Relaxed structures: R-3m CdCl2(0001) on R-3m Ge4As2Te7(0001)

9 cells of CdCl2(0001) on 7 of Ge4As2Te7(0001), with [2-1-10] along [41-50]; the film is strained by −4.9% and −4.9% in the plane and +5.2% along its normal. The learned potential PET-MAD placed the film on the substrate, for up to three pairs of terminations. DFT then relaxed up to 6 Å on each side of the interface, with the rest of the substrate held and the rest of the film rigid, and the same atoms of each slab alone.

The interface (14 As, 36 Cd, 72 Cl, 28 Ge and 49 Te atoms), relaxed in r2SCAN+rVV10:
199
Lattice="-2.0711 10.762 0 -8.2846 -7.1746 0 0 0 60.48" pbc="T T F"
Te -8.283 -7.174 7.518
Te -6.212 -3.586 7.518
Te -8.283 0.001 7.518
Te -4.141 0.001 7.518
Te -6.212 3.588 7.518
Te -2.07 3.588 7.518
Te -4.141 7.176 7.518
As -8.284 -4.783 9.055
As -6.213 -1.195 9.055
As -2.07 -1.195 9.055
As -8.284 2.392 9.055
As -4.141 2.392 9.055
As -6.213 5.979 9.055
As -2.07 5.979 9.055
Te -8.28 -2.39 10.89
Te -4.138 -2.39 10.89
Te -6.209 1.198 10.89
Te -2.067 1.198 10.89
Te -8.28 4.785 10.89
Te -4.138 4.785 10.89
Te -2.067 8.372 10.89
Ge -6.213 -3.587 12.555
Ge -8.285 0 12.555
Ge -4.142 0 12.555
Ge 0 0 12.555
Ge -6.213 3.587 12.555
Ge -2.071 3.587 12.555
Ge -4.142 7.175 12.555
Te -8.285 -4.783 14.351
Te -6.213 -1.196 14.351
Te -2.071 -1.196 14.351
Te -8.285 2.392 14.351
Te -4.142 2.392 14.351
Te -6.213 5.979 14.351
Te -2.071 5.979 14.351
Ge -8.285 -2.392 16.063
Ge -4.142 -2.392 16.063
Ge -6.213 1.196 16.063
Ge -2.071 1.196 16.063
Ge -8.285 4.783 16.063
Ge -4.142 4.783 16.063
Ge -2.071 8.37 16.063
Te -6.213 -3.587 17.824
Te -8.285 0 17.824
Te -4.142 0 17.824
Te 0 0 17.824
Te -6.213 3.587 17.824
Te -2.071 3.587 17.824
Te -4.142 7.175 17.824
Ge -8.285 -4.783 19.584
Ge -6.213 -1.196 19.584
Ge -2.071 -1.196 19.584
Ge -8.285 2.392 19.584
Ge -4.142 2.392 19.584
Ge -6.213 5.979 19.584
Ge -2.071 5.979 19.584
Te -8.285 -2.392 21.297
Te -4.142 -2.392 21.297
Te -6.213 1.196 21.297
Te -2.071 1.196 21.297
Te -8.285 4.783 21.297
Te -4.142 4.783 21.297
Te -2.071 8.37 21.297
Ge -6.213 -3.587 23.093
Ge -8.285 0 23.093
Ge -4.142 0 23.093
Ge 0 0 23.093
Ge -6.213 3.587 23.093
Ge -2.071 3.587 23.093
Ge -4.142 7.175 23.093
Te -8.29 -4.78 24.782
Te -6.221 -1.195 24.779
Te -2.071 -1.192 24.774
Te -8.284 2.393 24.785
Te -4.145 2.388 24.779
Te -6.216 5.979 24.753
Te -2.074 5.984 24.776
As -8.277 -2.387 26.624
As -4.141 -2.39 26.63
As -6.22 1.194 26.628
As -2.071 1.193 26.606
As -8.284 4.777 26.623
As -4.141 4.78 26.625
As -2.062 8.361 26.628
Te -6.21 -3.567 28.14
Te -8.289 0.01 28.148
Te -4.137 -0.023 28.13
Te -10.333 3.604 28.123
Te -6.214 3.592 28.141
Te -2.094 3.599 28.12
Te -4.144 7.175 28.143
Cl -6.314 -5.004 31.626
Cl -3.541 -2.55 31.602
Cl -6.976 -1.383 31.598
Cl -7.684 2.199 31.595
Cl -4.878 4.595 31.609
Cl -2.132 6.985 31.599
Cl -0.8 -0.18 31.678
Cl -4.209 1.049 31.659
Cl -1.429 3.38 31.689
Cd -5.605 -2.987 33.124
Cd -6.295 0.614 33.139
Cd -6.968 4.188 33.126
Cd -4.217 6.603 33.115
Cd -8.355 -5.381 33.238
Cd -9.04 -1.773 33.163
Cd -2.859 -0.581 33.201
Cd -9.744 1.803 33.152
Cd -3.519 3.019 33.212
Cl -7.65 -3.358 34.706
Cl -4.936 -0.991 34.686
Cl -8.356 0.217 34.683
Cl -2.157 1.406 34.745
Cl -5.617 2.606 34.69
Cl -9.025 3.776 34.702
Cl -2.836 5.028 34.694
Cl -6.285 6.191 34.654
Cl -3.53 8.567 34.688
Cl -8.36 -5.365 37.71
Cl -5.598 -2.974 37.71
Cl -9.05 -1.778 37.71
Cl -2.837 -0.582 37.71
Cl -6.288 0.614 37.71
Cl -9.74 1.809 37.71
Cl -3.527 3.005 37.71
Cl -6.979 4.201 37.71
Cl -4.217 6.592 37.71
Cd -7.668 -3.373 39.248
Cd -4.907 -0.982 39.248
Cd -8.359 0.214 39.248
Cd -2.146 1.41 39.248
Cd -5.597 2.605 39.248
Cd -9.049 3.801 39.248
Cd -2.836 4.997 39.248
Cd -6.288 6.193 39.248
Cd -3.526 8.584 39.248
Cl -6.287 -4.968 40.784
Cl -3.526 -2.576 40.784
Cl -6.978 -1.38 40.784
Cl -0.764 -0.185 40.784
Cl -4.216 1.011 40.784
Cl -7.668 2.207 40.784
Cl -1.455 3.403 40.784
Cl -4.907 4.598 40.784
Cl -2.145 6.99 40.784
Cl -7.669 -3.372 43.801
Cl -4.908 -0.981 43.801
Cl -8.36 0.215 43.801
Cl -2.146 1.411 43.801
Cl -5.598 2.607 43.801
Cl -9.05 3.802 43.801
Cl -2.837 4.998 43.801
Cl -6.288 6.194 43.801
Cl -3.527 8.585 43.801
Cd -6.288 -4.968 45.339
Cd -3.526 -2.576 45.339
Cd -6.978 -1.381 45.339
Cd -0.765 -0.185 45.339
Cd -4.217 1.011 45.339
Cd -7.668 2.207 45.339
Cd -1.455 3.402 45.339
Cd -4.907 4.598 45.339
Cd -2.146 6.99 45.339
Cl -8.359 -5.366 46.875
Cl -5.597 -2.975 46.875
Cl -9.049 -1.779 46.875
Cl -2.836 -0.583 46.875
Cl -6.287 0.612 46.875
Cl -9.739 1.808 46.875
Cl -3.526 3.004 46.875
Cl -6.978 4.2 46.875
Cl -4.216 6.591 46.875
Cl -6.287 -4.974 49.922
Cl -3.525 -2.583 49.922
Cl -6.977 -1.387 49.922
Cl -0.764 -0.191 49.922
Cl -4.216 1.005 49.922
Cl -7.668 2.201 49.922
Cl -1.454 3.396 49.922
Cl -4.906 4.592 49.922
Cl -2.145 6.984 49.922
Cd -8.358 -5.371 51.453
Cd -5.596 -2.979 51.453
Cd -9.048 -1.783 51.453
Cd -2.835 -0.587 51.453
Cd -6.287 0.608 51.453
Cd -9.739 1.804 51.453
Cd -3.525 3 51.453
Cd -6.977 4.196 51.453
Cd -4.215 6.587 51.453
Cl -7.665 -3.38 52.993
Cl -4.904 -0.988 52.993
Cl -8.356 0.208 52.993
Cl -2.142 1.404 52.993
Cl -5.594 2.599 52.993
Cl -9.046 3.795 52.993
Cl -2.833 4.991 52.993
Cl -6.285 6.187 52.993
Cl -3.523 8.578 52.993

The strained slab of R-3m CdCl2(0001) alone (36 Cd and 72 Cl atoms), relaxed in r2SCAN+rVV10:
108
Lattice="-2.0711 10.762 0 -8.2846 -7.1746 0 0 0 34.56" pbc="T T F"
Cl -6.293 -4.958 6.584
Cl -3.531 -2.567 6.584
Cl -6.983 -1.371 6.584
Cl -0.77 -0.175 6.584
Cl -4.222 1.02 6.584
Cl -7.674 2.216 6.584
Cl -1.46 3.412 6.584
Cl -4.912 4.608 6.584
Cl -2.151 6.999 6.584
Cd -8.364 -5.355 8.125
Cd -5.602 -2.963 8.125
Cd -9.054 -1.768 8.125
Cd -2.841 -0.572 8.125
Cd -6.292 0.624 8.125
Cd -9.744 1.82 8.125
Cd -3.531 3.015 8.125
Cd -6.983 4.211 8.125
Cd -4.221 6.603 8.125
Cl -7.673 -3.36 9.658
Cl -4.911 -0.969 9.658
Cl -8.363 0.227 9.658
Cl -2.15 1.423 9.658
Cl -5.602 2.619 9.658
Cl -9.054 3.814 9.658
Cl -2.84 5.01 9.658
Cl -6.292 6.206 9.658
Cl -3.531 8.597 9.658
Cl -8.363 -5.355 12.694
Cl -5.601 -2.963 12.694
Cl -9.053 -1.768 12.694
Cl -2.84 -0.572 12.694
Cl -6.292 0.624 12.694
Cl -9.743 1.82 12.694
Cl -3.53 3.015 12.694
Cl -6.982 4.211 12.694
Cl -4.22 6.603 12.694
Cd -7.672 -3.363 14.231
Cd -4.91 -0.972 14.231
Cd -8.362 0.224 14.231
Cd -2.149 1.42 14.231
Cd -5.6 2.616 14.231
Cd -9.052 3.811 14.231
Cd -2.839 5.007 14.231
Cd -6.291 6.203 14.231
Cd -3.529 8.595 14.231
Cl -6.29 -4.958 15.767
Cl -3.529 -2.566 15.767
Cl -6.981 -1.37 15.767
Cl -0.767 -0.174 15.767
Cl -4.219 1.021 15.767
Cl -7.671 2.217 15.767
Cl -1.458 3.413 15.767
Cl -4.91 4.609 15.767
Cl -2.148 7 15.767
Cl -7.672 -3.362 18.784
Cl -4.911 -0.97 18.784
Cl -8.363 0.225 18.784
Cl -2.149 1.421 18.784
Cl -5.601 2.617 18.784
Cl -9.053 3.813 18.784
Cl -2.84 5.008 18.784
Cl -6.292 6.204 18.784
Cl -3.53 8.596 18.784
Cd -6.291 -4.958 20.322
Cd -3.529 -2.566 20.322
Cd -6.981 -1.37 20.322
Cd -0.768 -0.174 20.322
Cd -4.22 1.021 20.322
Cd -7.672 2.217 20.322
Cd -1.458 3.413 20.322
Cd -4.91 4.609 20.322
Cd -2.149 7 20.322
Cl -8.362 -5.356 21.858
Cl -5.6 -2.965 21.858
Cl -9.052 -1.769 21.858
Cl -2.839 -0.573 21.858
Cl -6.29 0.623 21.858
Cl -9.742 1.819 21.858
Cl -3.529 3.014 21.858
Cl -6.981 4.21 21.858
Cl -4.219 6.602 21.858
Cl -6.29 -4.964 24.906
Cl -3.528 -2.572 24.906
Cl -6.98 -1.376 24.906
Cl -0.767 -0.181 24.906
Cl -4.219 1.015 24.906
Cl -7.671 2.211 24.906
Cl -1.457 3.407 24.906
Cl -4.909 4.602 24.906
Cl -2.148 6.994 24.906
Cd -8.361 -5.36 26.437
Cd -5.599 -2.969 26.437
Cd -9.051 -1.773 26.437
Cd -2.838 -0.577 26.437
Cd -6.29 0.619 26.437
Cd -9.742 1.814 26.437
Cd -3.528 3.01 26.437
Cd -6.98 4.206 26.437
Cd -4.219 6.598 26.437
Cl -7.668 -3.369 27.976
Cl -4.907 -0.978 27.976
Cl -8.359 0.218 27.976
Cl -2.146 1.414 27.976
Cl -5.597 2.61 27.976
Cl -9.049 3.805 27.976
Cl -2.836 5.001 27.976
Cl -6.288 6.197 27.976
Cl -3.526 8.588 27.976
